Relaxed point defects in CdAgAlTe3 (P-4)

Each is one defect in a periodic cell, named by the atoms that it adds and removes. Nearby atoms may have rearranged, and its site needn't be the most stable one. Unless it was free, the lattice is the bulk crystal's, which may come from another functional.

One Ag vacancy (Ag15Al16Cd16Te48), relaxed in r2SCAN+rVV10:
95
Lattice="12.7795 0 0 12.7795 12.7795 0 0 0 18.5852" pbc="T T T"
Cd 0 0 0.041
Cd 6.39 0 0.038
Cd 9.582 3.187 0.019
Cd 15.953 3.182 0.021
Cd 12.779 6.39 0.046
Cd 9.606 9.598 0.021
Cd 15.977 9.592 0.019
Te 7.924 1.642 1.713
Te 14.285 1.659 1.715
Te 4.894 4.715 1.669
Te 11.269 4.711 1.702
Te 14.29 8.068 1.702
Te 20.665 8.064 1.669
Te 11.274 11.12 1.715
Te 17.635 11.137 1.713
Ag 9.569 6.396 3.124
Ag 15.99 6.383 3.124
Ag 9.683 0.083 3.231
Al 6.388 3.178 3.195
Al 12.743 3.163 3.248
Al 12.816 9.616 3.248
Al 19.171 9.601 3.195
Ag 15.876 12.696 3.231
Te 4.756 1.705 4.643
Te 14.401 4.682 4.647
Te 11.158 8.098 4.647
Te 20.803 11.074 4.643
Te 8.004 4.669 4.652
Te 17.555 8.111 4.652
Te 11.315 1.636 4.83
Te 14.244 11.143 4.83
Ag 6.39 0 6.095
Al 9.623 3.161 6.124
Ag 6.39 6.39 6.109
Ag 12.779 6.39 6.107
Al 15.936 9.619 6.124
Al 15.936 3.16 6.193
Al 9.623 9.62 6.193
Te 1.581 1.471 7.423
Te 23.978 11.309 7.423
Te 8.083 1.597 7.608
Te 11.094 4.783 7.617
Te 17.469 4.786 7.614
Te 8.09 7.993 7.614
Te 14.465 7.996 7.617
Te 17.476 11.182 7.608
Cd 12.837 3.115 9.094
Cd 12.722 9.665 9.094
Cd 6.396 3.192 9.179
Cd 19.162 9.587 9.179
Cd 3.137 0.081 9.297
Cd 22.422 12.699 9.297
Cd 9.601 6.389 9.391
Cd 15.958 6.391 9.391
Te 11.177 1.678 10.922
Te 14.357 4.666 10.938
Te 11.202 8.114 10.938
Te 14.382 11.102 10.922
Te 4.778 1.683 10.95
Te 7.987 4.704 10.974
Te 17.572 8.076 10.974
Te 20.781 11.097 10.95
Ag 0 0 12.441
Al 9.6 3.181 12.398
Al 15.968 3.193 12.41
Ag 12.779 6.39 12.438
Al 9.591 9.587 12.41
Al 15.959 9.598 12.398
Ag 6.39 0 12.458
Ag 6.39 6.39 12.492
Te 1.706 1.607 13.932
Te 8.108 1.608 13.927
Te 11.073 4.78 13.92
Te 17.448 4.773 13.94
Te 8.111 8.006 13.94
Te 14.486 8 13.92
Te 17.451 11.171 13.927
Te 23.853 11.172 13.932
Al 3.191 0 15.41
Al 9.588 0 15.41
Al 9.592 6.385 15.407
Al 15.967 6.395 15.407
Ag 6.388 3.182 15.458
Ag 12.78 3.201 15.461
Ag 12.779 9.578 15.461
Ag 19.171 9.597 15.458
Te 4.728 1.501 16.926
Te 11.124 1.504 16.921
Te 8.055 4.876 16.91
Te 14.436 4.892 16.925
Te 11.123 7.887 16.925
Te 17.504 7.904 16.91
Te 14.435 11.276 16.921
Te 20.831 11.278 16.926
Cd 6.39 6.39 18.583
